Relaxed surfaces of Ag2ZnSnS4 (Pc)

Miller indices refer to the conventional cell with roughly a = 6.7 Å, b = 6.9 Å, c = 10.5 Å, beta = 129.3°. A slab's termination, or an adsorbate's site, needn't be the most stable one. Unless it was free, the lattice is the bulk crystal's, which may come from another functional.

A (010) slab (8 Ag, 16 S, 4 Sn and 4 Zn atoms), relaxed in r2SCAN:
32
Lattice="6.6129 0 0 0.0102 8.1539 0 0 0 26.0375" pbc="T T F"
S 3.918 6.271 6.978
S 4.268 2.019 7.378
Ag 6.166 5.927 7.863
Zn 6.393 1.955 8.089
S 0.899 8.145 8.132
Sn 3.347 8.146 8.309
Ag 3.483 4.249 8.395
S 0.842 3.917 8.611
Ag 6.584 0.031 10.529
S 4.041 8.092 10.66
Sn 0.037 4.126 10.9
S 4.229 4.212 10.88
S 0.988 6.14 11.795
Zn 3.349 6.166 11.776
Ag 3.267 2.066 11.869
S 0.723 2.093 12.008
S 4.035 6.17 14.03
S 4.29 2.063 14.242
Ag 6.579 6.143 14.169
Zn 0.037 2.089 14.262
Sn 3.338 0.049 15.137
S 0.918 0.135 15.157
S 0.73 4.015 15.377
Ag 3.283 4.108 15.509
S 4.154 7.994 17.427
Ag 0.171 0.172 17.643
Sn 0.036 4.069 17.729
S 4.201 4.069 17.906
Zn 3.092 6.032 17.949
Ag 2.855 1.85 18.174
S 0.967 6.096 18.659
S 0.606 2.194 19.059

A (011) slab (8 Ag, 16 S, 4 Sn and 4 Zn atoms), relaxed in r2SCAN with the first 12 atoms held:
32
Lattice="6.6129 0 0 0.0102 10.6395 0 0 0 24.0165" pbc="T T F"
S 4.009 5.725 10.104
Ag 6.549 5.754 10.218
Ag 3.238 1.188 11.118
S 0.697 1.295 11.166
Ag 6.555 9.501 11.522
S 4.013 9.417 11.578
Ag 3.244 4.949 12.438
S 0.701 4.879 12.51
Zn 6.589 2.697 12.906
S 4.243 2.653 12.971
S 0.942 8.575 13.689
Zn 3.287 8.647 13.658
S 0.562 0.561 7.278
S 4.218 8.741 7.674
Ag 2.927 0.219 7.883
Zn 6.328 9.353 8.218
S 0.829 4.235 8.307
S 4.12 2.184 8.855
Sn 6.556 2.13 9.025
Zn 2.925 4.094 9.046
S 0.847 7.992 9.605
Sn 3.267 8.01 9.772
S 4.181 6.569 14.191
Sn 6.609 6.423 14.282
Ag 6.292 10.422 14.792
S 0.829 1.943 14.918
Sn 3.262 1.713 15.029
S 3.935 10.062 15.352
Ag 3.105 5.036 15.903
Ag 5.988 3.892 16.402
S 0.791 5.846 16.425
S 3.874 2.921 16.978

A (032) slab (24 Ag, 48 S, 12 Sn and 12 Zn atoms), relaxed in r2SCAN with the first 56 atoms held:
96
Lattice="6.6129 0 0 0.0306 28.0219 0 0 0 28.3775" pbc="T T F"
Sn 6.597 10.816 11.215
S 4.181 10.953 11.224
Zn 6.609 17.844 11.216
S 0.722 20.062 11.236
Ag 3.264 20.144 11.178
Ag 3.268 27.148 11.166
S 0.728 27.244 11.234
S 4.263 17.789 11.272
S 4.019 14.225 13.007
S 0.879 16.597 12.966
Ag 6.555 7.217 13.117
Ag 6.56 14.232 13.124
Sn 3.296 16.533 13.087
S 0.962 23.473 13.085
Zn 3.308 23.549 13.067
Zn 6.589 0.274 13.205
S 0.701 2.492 13.224
Ag 3.244 2.575 13.166
S 4.013 7.124 13.157
Ag 3.248 9.579 13.155
S 0.708 9.674 13.222
Sn 6.607 21.268 13.204
S 4.191 21.405 13.213
S 4.243 0.219 13.261
S 4.029 24.677 14.996
S 0.889 27.049 14.955
S 0.942 5.903 15.073
Zn 3.287 5.979 15.056
S 4.023 17.577 15.146
Ag 6.565 17.669 15.106
Ag 3.258 20.031 15.144
Ag 6.57 24.684 15.113
Sn 3.306 26.985 15.076
Sn 6.587 3.698 15.192
S 4.17 3.835 15.201
S 4.253 10.671 15.25
Zn 6.599 10.726 15.194
S 0.712 12.944 15.213
Ag 3.254 13.027 15.155
S 0.718 20.126 15.211
S 0.869 9.479 16.943
S 4.009 7.107 16.985
Zn 3.297 16.431 17.045
S 4.003 0.007 17.135
Ag 6.545 0.099 17.095
Ag 3.238 2.461 17.133
Ag 6.549 7.114 17.102
Sn 3.286 9.415 17.065
S 0.952 16.355 17.062
Ag 3.264 23.479 17.144
S 0.697 2.556 17.2
Sn 6.597 14.15 17.181
S 4.181 14.287 17.19
S 4.263 21.123 17.238
Zn 6.609 21.178 17.182
S 0.722 23.396 17.202
S 4.19 24.702 7.251
S 0.597 27.122 7.304
Zn 6.301 25.145 7.912
Ag 2.965 26.746 7.914
S 0.907 2.585 8.906
S 3.787 21.148 8.886
S 0.825 23.497 8.935
S 4.148 0.53 9.144
Sn 3.275 23.439 9.113
Sn 6.584 0.395 9.248
S 4.214 7.171 9.21
S 0.609 9.558 9.248
Ag 6.082 21.496 9.608
Zn 2.984 2.384 9.719
Zn 6.342 7.583 9.876
Ag 2.987 9.248 9.868
S 0.838 5.979 10.997
S 0.854 13.038 10.952
Ag 6.615 3.546 11.069
S 4.072 3.785 11.08
Sn 3.256 6.073 11.132
S 3.993 24.662 11.112
Ag 6.563 24.718 11.052
Zn 2.948 12.813 11.668
Ag 6.314 17.979 18.49
Zn 3.102 26.45 18.538
Ag 3.061 12.483 18.587
Ag 6.15 11.099 18.675
S 3.961 17.485 18.972
Sn 3.292 19.791 19.043
S 0.869 20.069 19.016
S 0.956 26.878 19.053
S 3.936 10.239 19.188
S 0.747 13.155 19.184
Sn 6.604 24.668 19.163
S 4.172 24.654 19.297
Ag 5.74 21.982 21.053
Ag 2.444 22.334 21.073
S 3.928 20.471 21.256
S 0.617 23.827 21.315

A (10-2) slab (8 Ag, 16 S, 4 Sn and 4 Zn atoms), relaxed in r2SCAN with the first 12 atoms held:
32
Lattice="6.8347 0 0 0 10.492 0 0 0 23.8906" pbc="T T F"
Ag 4.539 1.534 10.267
Ag 2.296 6.78 10.267
S 2.177 2.22 11.005
S 4.657 7.466 11.005
Ag 5.724 5.203 11.551
Ag 1.111 10.449 11.551
S 5.554 0.457 12.339
S 1.28 5.703 12.339
Zn 2.199 3.637 12.875
Zn 4.635 8.883 12.875
S 4.433 4.058 13.464
S 2.401 9.304 13.464
S 1.261 1.555 7.228
S 5.574 6.801 7.228
Zn 4.585 5.13 8.331
S 2.325 5.214 8.277
Zn 2.249 10.376 8.331
S 4.51 10.46 8.277
Sn 1.252 3.172 8.933
Sn 5.583 8.418 8.933
S 5.763 3.643 9.587
S 1.072 8.889 9.587
Sn 5.579 2.04 14.185
Sn 1.255 7.286 14.185
S 1.115 2.486 14.666
S 5.72 7.732 14.666
Ag 2.737 0.531 15.188
Ag 4.097 5.777 15.188
Ag 1.451 4.486 15.877
Ag 5.384 9.732 15.877
S 4.715 1.459 16.374
S 2.12 6.705 16.374
